Relaxed structures from a DFT study of Mo(CO) adsorbed on Si-terminated hexagonal MoSi2(10-11)

They can include metastable forms and reference structures, such as a clean host or a free molecule. Learned potentials proposed many of the starting structures, and made any amorphous part.

A slab (CMo19OSi42), relaxed in rev-vdW-DF2 with the first 27 atoms held:
63
Lattice="10.3614 0 0 -1.1248 10.3002 0 0 0 25" pbc="T T F"
Si 4.466 0.665 6
Si 9.451 2.389 6.018
Si 7.545 4.098 6
Si 2.169 5.822 6.018
Si 0.262 7.532 6
Si 5.248 9.255 6.018
Si 1.502 1.751 6.596
Si 4.58 5.184 6.596
Si 7.659 8.617 6.596
Si 7.383 1.099 7.139
Mo 5.476 2.832 7.148
Si 0.1 4.532 7.139
Mo 8.555 6.265 7.148
Si 3.179 7.965 7.139
Mo 1.273 9.699 7.148
Mo 9.818 0.487 7.717
Mo 2.536 3.92 7.717
Mo 5.614 7.354 7.717
Si 3.408 1.566 8.296
Mo 8.417 3.292 8.287
Si 6.487 4.999 8.296
Mo 1.134 6.726 8.287
Si -0.796 8.433 8.296
Mo 4.213 10.159 8.287
Si 0.491 2.657 8.839
Si 3.57 6.09 8.839
Si 6.649 9.524 8.839
Si 1.394 0.369 9.37
Si 6.366 2.105 9.438
Si 4.471 3.808 9.372
Si 9.434 5.553 9.416
Si 7.543 7.239 9.376
Si 2.164 8.961 9.419
Si 8.751 1.49 10.117
Si 1.469 4.906 10.073
Si 4.577 8.34 10.076
Mo 2.317 2.552 10.518
Mo 5.438 5.985 10.459
Mo 8.499 9.425 10.476
Si 4.297 0.833 10.559
Si 7.345 4.235 10.617
Si 0.084 7.699 10.586
Mo 9.763 3.647 11.126
Mo 6.719 0.164 11.184
Mo 2.519 7.039 11.174
Mo 5.246 3.075 11.619
Mo 8.345 6.496 11.615
Mo 1.087 9.885 11.592
Si 0.373 1.245 11.841
Si 3.337 4.669 11.836
Si 6.487 8.142 11.824
Si 0.405 5.828 12.225
Si 3.488 9.257 12.219
Si 7.633 2.42 12.403
Si 8.805 0.074 12.835
Si 3.335 1.662 12.759
Si 6.32 5.179 12.811
Si 4.537 6.811 12.8
Si 9.41 8.584 12.801
Si 1.257 3.461 12.905
Mo 9.607 2.288 13.806
C 9.264 4.032 14.765
O 9.051 5.066 15.247

A slab (CMo19OSi42), relaxed in rev-vdW-DF2 with the first 27 atoms held:
63
Lattice="10.3614 0 0 -1.1248 10.3002 0 0 0 25" pbc="T T F"
Si 4.466 0.665 6
Si 9.451 2.389 6.018
Si 7.545 4.098 6
Si 2.169 5.822 6.018
Si 0.262 7.532 6
Si 5.248 9.255 6.018
Si 1.502 1.751 6.596
Si 4.58 5.184 6.596
Si 7.659 8.617 6.596
Si 7.383 1.099 7.139
Mo 5.476 2.832 7.148
Si 0.1 4.532 7.139
Mo 8.555 6.265 7.148
Si 3.179 7.965 7.139
Mo 1.273 9.699 7.148
Mo 9.818 0.487 7.717
Mo 2.536 3.92 7.717
Mo 5.614 7.354 7.717
Si 3.408 1.566 8.296
Mo 8.417 3.292 8.287
Si 6.487 4.999 8.296
Mo 1.134 6.726 8.287
Si -0.796 8.433 8.296
Mo 4.213 10.159 8.287
Si 0.491 2.657 8.839
Si 3.57 6.09 8.839
Si 6.649 9.524 8.839
Si 1.384 0.375 9.375
Si 6.365 2.107 9.399
Si 4.468 3.817 9.387
Si 9.472 5.508 9.412
Si 7.571 7.216 9.357
Si 2.131 8.968 9.423
Si 8.768 1.472 10.072
Si 1.508 4.909 10.082
Si 4.503 8.339 10.059
Mo 2.339 2.551 10.48
Mo 8.494 9.399 10.487
Si 4.237 0.809 10.569
Si 7.369 4.236 10.572
Mo 5.482 6.01 10.551
Si 0.085 7.678 10.598
Mo 6.663 0.251 11.128
Mo 9.795 3.597 11.186
Mo 2.523 7.048 11.186
Si 6.46 8.277 11.535
Mo 5.25 3.003 11.613
Mo 8.371 6.445 11.636
Mo 1.033 9.905 11.626
Si 0.306 1.252 11.843
Si 3.361 4.669 11.864
Si 7.688 2.382 12.24
Si 0.392 5.818 12.242
Si 3.423 9.321 12.278
Si 3.191 1.71 12.82
Si 1.5 3.447 12.856
Si 4.352 6.985 12.946
Si 9.336 8.583 12.868
Si 7.524 10.22 12.862
Si 6.14 4.826 12.952
Mo 6.681 7.018 13.586
C 7.075 7.097 15.607
O 7.287 7.129 16.739

A slab (CMo19OSi42), relaxed in rev-vdW-DF2 with the first 27 atoms held:
63
Lattice="10.3614 0 0 -1.1248 10.3002 0 0 0 25" pbc="T T F"
Si 4.466 0.665 6
Si 9.451 2.389 6.018
Si 7.545 4.098 6
Si 2.169 5.822 6.018
Si 0.262 7.532 6
Si 5.248 9.255 6.018
Si 1.502 1.751 6.596
Si 4.58 5.184 6.596
Si 7.659 8.617 6.596
Si 7.383 1.099 7.139
Mo 5.476 2.832 7.148
Si 0.1 4.532 7.139
Mo 8.555 6.265 7.148
Si 3.179 7.965 7.139
Mo 1.273 9.699 7.148
Mo 9.818 0.487 7.717
Mo 2.536 3.92 7.717
Mo 5.614 7.354 7.717
Si 3.408 1.566 8.296
Mo 8.417 3.292 8.287
Si 6.487 4.999 8.296
Mo 1.134 6.726 8.287
Si -0.796 8.433 8.296
Mo 4.213 10.159 8.287
Si 0.491 2.657 8.839
Si 3.57 6.09 8.839
Si 6.649 9.524 8.839
Si 1.389 0.384 9.387
Si 6.393 2.075 9.412
Si 4.492 3.783 9.357
Si 9.413 5.534 9.423
Si 7.541 7.242 9.374
Si 2.161 8.974 9.399
Si 8.79 1.475 10.082
Si 1.424 4.906 10.06
Si 4.564 8.339 10.072
Mo 5.416 5.966 10.487
Mo 8.497 9.418 10.48
Si 4.29 0.803 10.572
Mo 2.403 2.577 10.551
Si 7.368 4.245 10.598
Si 0.033 7.676 10.569
Mo 2.459 7.118 11.128
Mo 6.716 0.164 11.186
Mo 9.806 3.614 11.186
Si 3.381 4.843 11.536
Mo 5.292 3.011 11.636
Mo 8.316 6.471 11.626
Mo 1.046 9.87 11.613
Si 6.464 8.118 11.842
Si 0.282 1.236 11.864
Si 7.675 2.385 12.242
Si 3.485 9.249 12.239
Si 0.344 5.887 12.278
Si 9.348 8.577 12.82
Si 8.782 0.014 12.855
Si 1.276 3.552 12.948
Si 6.256 5.15 12.868
Si 4.445 6.788 12.862
Si 3.061 1.393 12.952
Mo 3.607 3.584 13.585
C 4.023 3.664 15.602
O 4.252 3.699 16.731

A slab (CMo19OSi42), relaxed in rev-vdW-DF2 with the first 27 atoms held:
63
Lattice="10.3614 0 0 -1.1248 10.3002 0 0 0 25" pbc="T T F"
Si 4.466 0.665 6
Si 9.451 2.389 6.018
Si 7.545 4.098 6
Si 2.169 5.822 6.018
Si 0.262 7.532 6
Si 5.248 9.255 6.018
Si 1.502 1.751 6.596
Si 4.58 5.184 6.596
Si 7.659 8.617 6.596
Si 7.383 1.099 7.139
Mo 5.476 2.832 7.148
Si 0.1 4.532 7.139
Mo 8.555 6.265 7.148
Si 3.179 7.965 7.139
Mo 1.273 9.699 7.148
Mo 9.818 0.487 7.717
Mo 2.536 3.92 7.717
Mo 5.614 7.354 7.717
Si 3.408 1.566 8.296
Mo 8.417 3.292 8.287
Si 6.487 4.999 8.296
Mo 1.134 6.726 8.287
Si -0.796 8.433 8.296
Mo 4.213 10.159 8.287
Si 0.491 2.657 8.839
Si 3.57 6.09 8.839
Si 6.649 9.524 8.839
Si 1.385 0.375 9.371
Si 6.345 2.103 9.43
Si 4.468 3.81 9.377
Si 9.45 5.533 9.412
Si 7.556 7.237 9.368
Si 2.16 8.973 9.432
Si 8.747 1.476 10.092
Si 1.499 4.904 10.073
Si 4.565 8.358 10.098
Mo 2.356 2.553 10.464
Mo 5.424 5.999 10.486
Mo 8.484 9.424 10.498
Si 4.274 0.823 10.61
Si 7.353 4.269 10.595
Si 0.092 7.697 10.567
Mo 9.784 3.616 11.162
Mo 2.522 7.026 11.183
Mo 6.684 0.174 11.252
Mo 5.254 3.075 11.634
Mo 8.382 6.437 11.587
Mo 1.035 9.939 11.607
Si 0.268 1.266 11.832
Si 3.402 4.722 11.836
Si 6.579 8.073 11.858
Si 7.665 2.434 12.249
Si 0.414 5.826 12.221
Si 3.331 9.243 12.345
Si 3.214 1.739 12.824
Si 1.455 3.4 12.803
Si 6.298 5.222 12.831
Si -0.896 8.521 12.781
Si 4.558 7.018 12.888
Si 7.669 10.242 12.907
Mo 5.368 9.318 13.639
C 3.882 9.172 15.023
O 3.005 9.069 15.774

A slab (CMo19OSi42), relaxed in rev-vdW-DF2 with the first 27 atoms held:
63
Lattice="10.3614 0 0 -1.1248 10.3002 0 0 0 25" pbc="T T F"
Si 4.466 0.665 6
Si 9.451 2.389 6.018
Si 7.545 4.098 6
Si 2.169 5.822 6.018
Si 0.262 7.532 6
Si 5.248 9.255 6.018
Si 1.502 1.751 6.596
Si 4.58 5.184 6.596
Si 7.659 8.617 6.596
Si 7.383 1.099 7.139
Mo 5.476 2.832 7.148
Si 0.1 4.532 7.139
Mo 8.555 6.265 7.148
Si 3.179 7.965 7.139
Mo 1.273 9.699 7.148
Mo 9.818 0.487 7.717
Mo 2.536 3.92 7.717
Mo 5.614 7.354 7.717
Si 3.408 1.566 8.296
Mo 8.417 3.292 8.287
Si 6.487 4.999 8.296
Mo 1.134 6.726 8.287
Si -0.796 8.433 8.296
Mo 4.213 10.159 8.287
Si 0.491 2.657 8.839
Si 3.57 6.09 8.839
Si 6.649 9.524 8.839
Si 1.389 0.375 9.379
Si 6.369 2.094 9.413
Si 4.476 3.803 9.368
Si 9.443 5.54 9.432
Si 7.544 7.244 9.368
Si 2.151 8.974 9.421
Si 8.781 1.467 10.07
Si 1.48 4.928 10.113
Si 4.552 8.348 10.092
Mo 2.338 2.568 10.491
Mo 5.39 5.992 10.512
Mo 8.517 9.419 10.462
Si 4.28 0.835 10.593
Si 7.373 4.261 10.557
Si 0.075 7.678 10.607
Mo 6.718 0.181 11.167
Mo 9.799 3.599 11.175
Mo 2.499 7.049 11.208
Mo 5.304 3.004 11.583
Mo 8.312 6.498 11.602
Mo 1.063 9.931 11.627
Si 0.319 1.277 11.827
Si 6.438 8.13 11.849
Si 3.493 4.641 11.859
Si 7.7 2.387 12.214
Si 3.478 9.28 12.242
Si 0.273 5.82 12.332
Si 3.239 1.749 12.819
Si 6.411 5.09 12.757
Si 9.381 8.6 12.818
Si 7.624 10.268 12.81
Si 1.496 3.572 12.877
Si 4.5 6.873 12.889
Mo 2.364 5.804 13.69
C 3.692 4.938 14.931
O 4.431 4.357 15.608
